Relaxed structures from a DFT study of these cases:
- the H-H pair (interstitial H) in Ru (P63/mmc); 96-site supercell
- interstitial H in Ru (P63/mmc); 96-site supercell

They can include metastable forms, forms that only their symmetry keeps from distorting, and reference structures, such as a clean host or a free molecule. Many lattices were held, and may come from another functional. Learned potentials proposed many of the starting structures, and made any amorphous part.

A supercell with interstitial H and interstitial H (2 H and 96 Ru atoms), relaxed in r2SCAN:
98
Lattice="10.8325 0 0 -5.4162 9.3812 0 0 0 12.8055" pbc="T T T"
Ru 5.367 1.535 1.067
Ru 8.174 1.535 1.067
Ru -0.001 1.562 1.067
Ru 2.709 1.562 1.067
Ru -1.339 3.917 1.067
Ru 1.354 3.907 1.067
Ru 4.048 3.917 1.067
Ru 6.77 3.966 1.067
Ru -2.71 6.254 1.067
Ru -0.002 6.255 1.067
Ru 2.71 6.255 1.067
Ru 5.418 6.254 1.067
Ru -4.062 8.599 1.067
Ru -1.355 8.601 1.067
Ru 1.354 8.582 1.067
Ru 4.063 8.601 1.067
H 6.77 2.345 2.191
Ru 6.77 0.743 3.23
Ru 1.354 0.783 3.201
Ru 4.051 0.776 3.209
Ru 9.489 0.776 3.209
Ru 0 3.129 3.203
Ru 2.708 3.129 3.203
Ru 5.382 3.147 3.23
Ru 8.158 3.147 3.23
Ru -1.352 5.472 3.203
Ru 1.354 5.472 3.201
Ru 4.061 5.472 3.203
Ru 6.77 5.485 3.209
Ru -2.707 7.817 3.201
Ru 0.001 7.817 3.203
Ru 2.707 7.817 3.203
Ru 5.415 7.817 3.201
Ru 0.002 1.563 5.337
Ru 2.706 1.563 5.337
Ru 5.41 1.56 5.343
Ru 8.13 1.56 5.343
Ru -1.349 3.912 5.343
Ru 1.354 3.909 5.337
Ru 4.057 3.912 5.343
Ru 6.77 3.916 5.343
Ru -2.708 6.256 5.337
Ru 0 6.254 5.337
Ru 2.708 6.254 5.337
Ru 5.416 6.256 5.337
Ru -4.062 8.599 5.335
Ru -1.356 8.598 5.337
Ru 1.354 8.594 5.343
Ru 4.064 8.598 5.337
Ru 1.354 0.781 7.47
Ru 4.06 0.781 7.47
Ru 6.77 0.779 7.47
Ru 9.48 0.781 7.47
Ru 0.001 3.127 7.47
Ru 2.707 3.127 7.47
Ru 5.414 3.128 7.47
Ru 8.127 3.128 7.47
Ru -1.353 5.474 7.47
Ru 1.354 5.472 7.47
Ru 4.062 5.474 7.47
Ru 6.77 5.474 7.47
Ru -2.709 7.818 7.47
Ru -0.001 7.817 7.47
Ru 2.709 7.817 7.47
Ru 5.417 7.818 7.47
Ru 0.002 1.563 9.603
Ru 2.706 1.563 9.603
Ru 5.41 1.56 9.597
Ru 8.13 1.56 9.597
Ru -1.349 3.912 9.597
Ru 1.354 3.909 9.603
Ru 4.057 3.912 9.597
Ru 6.77 3.916 9.597
Ru -2.708 6.256 9.603
Ru 0 6.254 9.603
Ru 2.708 6.254 9.603
Ru 5.416 6.256 9.603
Ru -4.062 8.599 9.605
Ru -1.356 8.598 9.603
Ru 1.354 8.594 9.597
Ru 4.064 8.598 9.603
Ru 6.77 0.743 11.71
Ru 1.354 0.783 11.739
Ru 4.051 0.776 11.731
Ru 9.489 0.776 11.731
Ru 0 3.129 11.736
Ru 2.708 3.129 11.736
Ru 5.382 3.147 11.71
Ru 8.158 3.147 11.71
Ru -1.352 5.472 11.736
Ru 1.354 5.472 11.738
Ru 4.061 5.472 11.736
Ru 6.77 5.485 11.731
Ru -2.707 7.817 11.739
Ru 0.001 7.817 11.736
Ru 2.707 7.817 11.736
Ru 5.415 7.817 11.739
H 6.77 2.345 12.749

A supercell with interstitial H and interstitial H (2 H and 96 Ru atoms), relaxed in r2SCAN:
98
Lattice="10.8325 0 0 -5.4162 9.3812 0 0 0 12.8055" pbc="T T T"
Ru 5.387 1.58 1.022
Ru 8.161 1.552 1.04
Ru 6.768 3.941 1.044
Ru -1.382 8.585 1.044
Ru 1.383 8.574 1.04
Ru -0.001 1.562 1.067
Ru 2.701 1.567 1.062
Ru -1.347 3.914 1.064
Ru 1.355 3.909 1.068
Ru 4.056 3.913 1.062
Ru -0.001 6.246 1.064
Ru -2.71 6.255 1.066
Ru 2.709 6.256 1.067
Ru 5.417 6.254 1.066
Ru -4.061 8.599 1.066
Ru 4.061 8.6 1.067
H 6.771 2.347 2.134
H -0.001 9.379 2.134
Ru 1.355 0.784 3.201
Ru 4.026 0.794 3.228
Ru 6.8 0.765 3.246
Ru 9.485 0.778 3.207
Ru -0.001 3.128 3.202
Ru 2.709 3.126 3.202
Ru 8.153 3.141 3.224
Ru 5.388 3.153 3.228
Ru -1.352 5.471 3.202
Ru 1.353 5.473 3.202
Ru 4.061 5.47 3.201
Ru 6.771 5.481 3.205
Ru -2.715 7.813 3.205
Ru 0.002 7.786 3.224
Ru 2.715 7.814 3.207
Ru 5.416 7.818 3.2
Ru 0.002 1.562 5.337
Ru 2.704 1.565 5.342
Ru 5.412 1.566 5.347
Ru 8.133 1.563 5.348
Ru -1.351 3.911 5.341
Ru 1.355 3.908 5.335
Ru 4.059 3.912 5.342
Ru 6.771 3.915 5.342
Ru -2.709 6.255 5.337
Ru 0 6.25 5.341
Ru 2.71 6.253 5.337
Ru 5.416 6.255 5.336
Ru -4.063 8.599 5.336
Ru -1.359 8.596 5.342
Ru 1.359 8.592 5.348
Ru 4.065 8.598 5.338
Ru 1.354 0.781 7.471
Ru 4.06 0.782 7.471
Ru 6.772 0.781 7.472
Ru 9.48 0.781 7.47
Ru 0.001 3.127 7.469
Ru 2.707 3.128 7.47
Ru 5.415 3.129 7.471
Ru 8.126 3.128 7.471
Ru -1.354 5.472 7.47
Ru 1.354 5.472 7.469
Ru 4.062 5.473 7.471
Ru 6.77 5.473 7.47
Ru -2.709 7.817 7.47
Ru 0 7.816 7.471
Ru 2.71 7.816 7.47
Ru 5.417 7.817 7.472
Ru 0 1.564 9.603
Ru 2.706 1.564 9.604
Ru 5.415 1.564 9.602
Ru 8.126 1.564 9.603
Ru -1.353 3.909 9.604
Ru 1.353 3.909 9.602
Ru 4.061 3.91 9.604
Ru 6.77 3.911 9.603
Ru -2.708 6.254 9.604
Ru 0 6.253 9.604
Ru 2.708 6.254 9.603
Ru 5.416 6.255 9.605
Ru -4.063 8.599 9.605
Ru -1.356 8.598 9.603
Ru 1.355 8.598 9.603
Ru 4.063 8.599 9.604
Ru 1.353 0.783 11.737
Ru 4.054 0.782 11.726
Ru 6.774 0.779 11.727
Ru 9.483 0.78 11.732
Ru 0.001 3.128 11.738
Ru 2.705 3.129 11.736
Ru 5.411 3.134 11.726
Ru 8.13 3.131 11.732
Ru -1.353 5.472 11.737
Ru 1.354 5.471 11.738
Ru 4.06 5.473 11.737
Ru 6.771 5.476 11.733
Ru -2.711 7.816 11.733
Ru -0.001 7.811 11.732
Ru 2.712 7.814 11.732
Ru 5.415 7.818 11.739

A supercell with interstitial H and interstitial H (2 H and 96 Ru atoms), relaxed in r2SCAN:
98
Lattice="10.8325 0 0 -5.4162 9.3812 0 0 0 12.8055" pbc="T T T"
Ru 8.156 1.548 1.04
Ru 5.387 1.551 1.04
Ru 6.771 3.944 1.044
Ru -0.001 1.562 1.067
Ru 2.706 1.565 1.06
Ru -1.347 3.913 1.063
Ru 1.354 3.908 1.068
Ru 4.054 3.915 1.062
Ru -2.711 6.253 1.066
Ru -0.001 6.251 1.063
Ru 2.71 6.254 1.067
Ru 5.418 6.253 1.067
Ru -4.063 8.599 1.066
Ru -1.358 8.598 1.061
Ru 1.359 8.587 1.057
Ru 4.064 8.6 1.066
H 6.763 2.356 2.12
Ru 1.356 0.784 3.2
Ru 4.025 0.794 3.182
Ru 6.803 0.763 3.201
Ru 9.486 0.778 3.205
Ru -0.001 3.128 3.201
Ru 2.709 3.127 3.201
Ru 8.153 3.141 3.223
Ru 5.387 3.153 3.221
Ru -1.352 5.471 3.201
Ru 1.353 5.473 3.201
Ru 4.061 5.47 3.203
Ru 6.772 5.48 3.206
Ru -2.714 7.812 3.196
Ru 0.003 7.786 3.179
Ru 2.715 7.813 3.198
Ru 5.416 7.818 3.201
H 5.403 0.001 4.283
Ru 0.002 1.562 5.336
Ru 2.699 1.568 5.341
Ru 8.137 1.565 5.346
Ru -1.352 3.912 5.34
Ru 1.355 3.909 5.335
Ru 4.06 3.91 5.342
Ru 6.769 3.913 5.341
Ru 0 6.246 5.34
Ru -2.708 6.257 5.337
Ru 2.709 6.256 5.336
Ru 5.416 6.255 5.337
Ru -4.061 8.599 5.336
Ru 4.063 8.597 5.337
Ru 5.413 1.595 5.363
Ru -1.385 8.581 5.359
Ru 1.383 8.579 5.363
Ru 1.353 0.782 7.471
Ru 4.057 0.784 7.476
Ru 6.775 0.783 7.476
Ru 9.48 0.782 7.471
Ru 0 3.127 7.469
Ru 2.706 3.128 7.471
Ru 5.415 3.132 7.476
Ru 8.126 3.128 7.472
Ru -1.354 5.471 7.471
Ru 1.354 5.471 7.47
Ru 4.061 5.473 7.47
Ru 6.771 5.473 7.47
Ru -2.712 7.816 7.477
Ru 0 7.812 7.475
Ru 2.711 7.815 7.476
Ru 5.416 7.818 7.47
Ru 0 1.564 9.605
Ru 2.706 1.564 9.604
Ru 5.415 1.564 9.604
Ru 8.126 1.563 9.603
Ru -1.353 3.909 9.605
Ru 1.353 3.909 9.604
Ru 4.061 3.91 9.605
Ru 6.77 3.911 9.603
Ru -2.709 6.254 9.604
Ru 0 6.253 9.603
Ru 2.708 6.254 9.604
Ru 5.416 6.255 9.603
Ru -4.063 8.6 9.605
Ru -1.356 8.599 9.605
Ru 1.355 8.598 9.605
Ru 4.063 8.599 9.604
Ru 1.353 0.783 11.738
Ru 4.057 0.781 11.732
Ru 6.771 0.777 11.732
Ru 9.482 0.78 11.732
Ru 0.001 3.128 11.738
Ru 2.706 3.129 11.737
Ru 5.411 3.131 11.733
Ru 8.129 3.13 11.733
Ru -1.353 5.473 11.737
Ru 1.354 5.472 11.739
Ru 4.061 5.473 11.737
Ru 6.77 5.477 11.731
Ru -2.708 7.817 11.738
Ru 0 7.815 11.737
Ru 2.709 7.816 11.737
Ru 5.416 7.817 11.738

A supercell with interstitial H and interstitial H (2 H and 96 Ru atoms), relaxed in r2SCAN:
98
Lattice="10.8325 0 0 -5.4162 9.3812 0 0 0 12.8055" pbc="T T T"
H 0 0 0.006
Ru 5.388 1.545 1.044
Ru 6.772 3.942 1.044
Ru -0.001 1.596 1.089
Ru 2.717 1.567 1.071
Ru 8.145 1.552 1.05
Ru -1.345 3.912 1.063
Ru 1.353 3.907 1.067
Ru 4.053 3.914 1.062
Ru 5.418 6.245 1.071
Ru -2.709 6.255 1.067
Ru -0.001 6.255 1.067
Ru 2.709 6.256 1.067
Ru -4.033 8.582 1.089
Ru -1.355 8.6 1.067
Ru 1.356 8.589 1.063
Ru 4.034 8.584 1.089
H 6.765 2.348 2.13
Ru 6.769 0.75 3.226
Ru 1.359 0.785 3.207
Ru 4.055 0.778 3.207
Ru 9.482 0.78 3.212
Ru -0.001 3.132 3.208
Ru 2.71 3.129 3.203
Ru 5.387 3.144 3.224
Ru 8.152 3.144 3.226
Ru -1.355 5.47 3.201
Ru 1.354 5.472 3.2
Ru 4.062 5.47 3.203
Ru 6.77 5.48 3.207
Ru -2.703 7.815 3.207
Ru 0.001 7.819 3.201
Ru 2.703 7.816 3.208
Ru 5.415 7.812 3.207
Ru 0.001 1.564 5.338
Ru 2.707 1.564 5.337
Ru 5.411 1.562 5.343
Ru 8.128 1.562 5.342
Ru -1.351 3.911 5.342
Ru 1.354 3.909 5.335
Ru 4.058 3.911 5.342
Ru 6.77 3.914 5.343
Ru -2.708 6.255 5.337
Ru -0.001 6.255 5.334
Ru 2.708 6.254 5.335
Ru 5.416 6.255 5.337
Ru -4.061 8.599 5.337
Ru -1.355 8.599 5.337
Ru 1.353 8.596 5.342
Ru 4.062 8.598 5.338
Ru 1.355 0.782 7.47
Ru 4.062 0.782 7.47
Ru 6.769 0.781 7.472
Ru 9.478 0.782 7.469
Ru 0 3.128 7.47
Ru 2.707 3.128 7.47
Ru 5.414 3.128 7.473
Ru 8.125 3.128 7.472
Ru -1.354 5.473 7.469
Ru 1.353 5.473 7.467
Ru 4.061 5.473 7.47
Ru 6.77 5.473 7.47
Ru -2.707 7.817 7.471
Ru 0 7.817 7.469
Ru 2.707 7.817 7.47
Ru 5.416 7.817 7.47
Ru 0.001 1.568 9.598
Ru 2.711 1.565 9.598
Ru 5.415 1.562 9.604
Ru 8.122 1.565 9.598
Ru -1.353 3.91 9.603
Ru 1.354 3.91 9.601
Ru 4.061 3.91 9.604
Ru 6.771 3.91 9.604
Ru -2.706 6.254 9.603
Ru 0.001 6.254 9.603
Ru 2.707 6.253 9.601
Ru 5.416 6.251 9.598
Ru -4.057 8.596 9.599
Ru -1.353 8.598 9.603
Ru 1.353 8.598 9.603
Ru 4.059 8.596 9.598
Ru 1.383 0.798 11.716
Ru 4.058 0.78 11.732
Ru 6.772 0.777 11.732
Ru 9.453 0.796 11.71
Ru 0.002 3.136 11.732
Ru 2.707 3.126 11.736
Ru 5.412 3.13 11.733
Ru 8.129 3.128 11.732
Ru -1.353 5.472 11.737
Ru 1.355 5.472 11.738
Ru 4.063 5.474 11.736
Ru 6.769 5.477 11.732
Ru -2.699 7.813 11.734
Ru 0 7.817 11.737
Ru 2.701 7.812 11.732
Ru 5.416 7.785 11.716

A supercell with interstitial H and interstitial H (2 H and 96 Ru atoms), relaxed in r2SCAN:
98
Lattice="10.8325 0 0 -5.4162 9.3812 0 0 0 12.8055" pbc="T T T"
Ru 5.383 1.544 1.051
Ru 8.158 1.544 1.051
Ru 0 1.562 1.068
Ru 2.708 1.562 1.068
Ru -1.343 3.915 1.068
Ru 1.354 3.907 1.068
Ru 4.051 3.915 1.068
Ru 6.77 3.947 1.051
Ru -2.709 6.255 1.068
Ru -0.001 6.255 1.068
Ru 2.71 6.255 1.068
Ru 5.417 6.255 1.068
Ru -4.062 8.599 1.066
Ru -1.356 8.6 1.068
Ru 1.354 8.587 1.068
Ru 4.064 8.6 1.068
H 6.77 2.345 2.126
Ru 6.77 0.748 3.225
Ru 1.354 0.782 3.202
Ru 4.054 0.777 3.206
Ru 9.487 0.777 3.206
Ru 0 3.128 3.202
Ru 2.709 3.128 3.202
Ru 5.387 3.144 3.225
Ru 8.154 3.144 3.225
Ru -1.353 5.471 3.202
Ru 1.354 5.472 3.201
Ru 4.061 5.471 3.202
Ru 6.77 5.482 3.206
Ru -2.708 7.817 3.202
Ru 0.001 7.817 3.202
Ru 2.707 7.817 3.202
Ru 5.416 7.817 3.202
Ru 0.002 1.563 5.337
Ru 2.706 1.563 5.337
Ru 5.411 1.56 5.34
Ru 8.13 1.56 5.34
Ru -1.35 3.911 5.341
Ru 1.354 3.908 5.335
Ru 4.058 3.911 5.341
Ru 6.77 3.915 5.34
Ru -2.708 6.256 5.337
Ru 0 6.254 5.335
Ru 2.708 6.254 5.335
Ru 5.416 6.256 5.337
Ru -4.062 8.599 5.336
Ru -1.356 8.598 5.337
Ru 1.354 8.595 5.341
Ru 4.064 8.598 5.337
Ru 1.354 0.782 7.471
Ru 4.058 0.779 7.464
Ru 6.77 0.775 7.465
Ru 9.483 0.779 7.464
Ru 0.002 3.128 7.469
Ru 2.706 3.128 7.469
Ru 5.411 3.13 7.465
Ru 8.13 3.13 7.465
Ru -1.352 5.474 7.469
Ru 1.354 5.472 7.469
Ru 4.061 5.474 7.469
Ru 6.77 5.477 7.464
Ru -2.708 7.818 7.471
Ru 0 7.816 7.469
Ru 2.708 7.816 7.469
Ru 5.416 7.818 7.471
Ru 5.387 1.546 9.581
Ru 8.154 1.546 9.581
Ru 0 1.562 9.604
Ru 2.709 1.562 9.604
Ru -1.345 3.914 9.6
Ru 1.354 3.908 9.604
Ru 4.054 3.914 9.6
Ru 6.77 3.943 9.581
Ru -2.709 6.254 9.604
Ru -0.001 6.254 9.604
Ru 2.709 6.254 9.604
Ru 5.417 6.254 9.604
Ru -4.062 8.599 9.605
Ru -1.355 8.6 9.604
Ru 1.354 8.59 9.6
Ru 4.063 8.6 9.604
H 6.77 2.345 10.679
Ru 1.354 0.783 11.738
Ru 4.051 0.775 11.737
Ru 9.489 0.775 11.737
Ru 0 3.129 11.738
Ru 2.708 3.129 11.738
Ru -1.352 5.472 11.738
Ru 1.354 5.472 11.739
Ru 4.061 5.472 11.738
Ru 6.77 5.485 11.737
Ru -2.707 7.817 11.738
Ru 0.001 7.817 11.738
Ru 2.707 7.817 11.738
Ru 5.415 7.817 11.738
Ru 6.77 0.743 11.755
Ru 5.383 3.146 11.755
Ru 8.158 3.146 11.755

A supercell with interstitial H and interstitial H (2 H and 96 Ru atoms), relaxed in r2SCAN:
98
Lattice="10.8325 0 0 -5.4162 9.3812 0 0 0 12.8055" pbc="T T T"
Ru 5.389 1.546 1.044
Ru 8.152 1.546 1.044
Ru 6.77 3.943 1.045
Ru -0.029 6.239 1.044
Ru 2.737 6.239 1.044
Ru 1.354 8.623 1.039
Ru -0.002 1.563 1.067
Ru 2.71 1.563 1.067
Ru -1.347 3.915 1.062
Ru 1.354 3.899 1.063
Ru 4.055 3.915 1.062
Ru -2.708 6.253 1.066
Ru 5.416 6.253 1.066
Ru -4.062 8.599 1.067
Ru -1.362 8.606 1.062
Ru 4.07 8.606 1.062
H 6.77 2.349 2.126
H 1.354 7.032 2.143
Ru 1.354 0.783 3.201
Ru 4.054 0.775 3.207
Ru 6.77 0.759 3.229
Ru 9.486 0.775 3.207
Ru 0 3.128 3.203
Ru 2.708 3.128 3.203
Ru 5.387 3.142 3.224
Ru 8.154 3.142 3.224
Ru 1.354 5.438 3.224
Ru -1.362 5.466 3.206
Ru 4.07 5.466 3.206
Ru 6.77 5.483 3.206
Ru -2.706 7.818 3.202
Ru -0.027 7.835 3.224
Ru 2.735 7.835 3.224
Ru 5.414 7.818 3.202
Ru 0.001 1.562 5.337
Ru 2.708 1.562 5.337
Ru 5.412 1.562 5.343
Ru 8.129 1.562 5.343
Ru -1.352 3.91 5.343
Ru 1.354 3.903 5.341
Ru 4.06 3.91 5.343
Ru 6.77 3.914 5.341
Ru -2.709 6.255 5.338
Ru -0.005 6.251 5.342
Ru 2.713 6.251 5.342
Ru 5.417 6.255 5.338
Ru -4.062 8.598 5.335
Ru -1.359 8.6 5.343
Ru 1.354 8.6 5.348
Ru 4.067 8.6 5.343
Ru 1.354 0.781 7.47
Ru 4.061 0.782 7.47
Ru 6.77 0.781 7.471
Ru 9.48 0.782 7.47
Ru 0 3.126 7.47
Ru 2.708 3.126 7.47
Ru 5.415 3.128 7.472
Ru 8.125 3.128 7.472
Ru -1.355 5.472 7.47
Ru 1.354 5.47 7.47
Ru 4.063 5.472 7.47
Ru 6.77 5.473 7.471
Ru -2.709 7.818 7.471
Ru -0.001 7.817 7.471
Ru 2.71 7.817 7.471
Ru 5.417 7.818 7.471
Ru 0.001 1.563 9.603
Ru 2.707 1.563 9.603
Ru 5.415 1.564 9.603
Ru 8.126 1.564 9.603
Ru -1.354 3.909 9.604
Ru 1.354 3.908 9.603
Ru 4.062 3.909 9.604
Ru 6.77 3.911 9.604
Ru -2.708 6.255 9.604
Ru -0.001 6.253 9.602
Ru 2.709 6.253 9.602
Ru 5.417 6.255 9.604
Ru -4.062 8.6 9.604
Ru -1.355 8.6 9.604
Ru 1.354 8.6 9.603
Ru 4.063 8.6 9.604
Ru 1.354 0.783 11.739
Ru 4.058 0.781 11.731
Ru 6.77 0.781 11.726
Ru 9.483 0.781 11.731
Ru 0.001 3.127 11.736
Ru 2.707 3.127 11.736
Ru 5.411 3.13 11.732
Ru 8.129 3.13 11.732
Ru -1.356 5.472 11.732
Ru 1.354 5.467 11.733
Ru 4.064 5.472 11.732
Ru 6.77 5.478 11.733
Ru -2.709 7.819 11.737
Ru -0.004 7.819 11.731
Ru 2.713 7.819 11.731
Ru 5.417 7.819 11.737
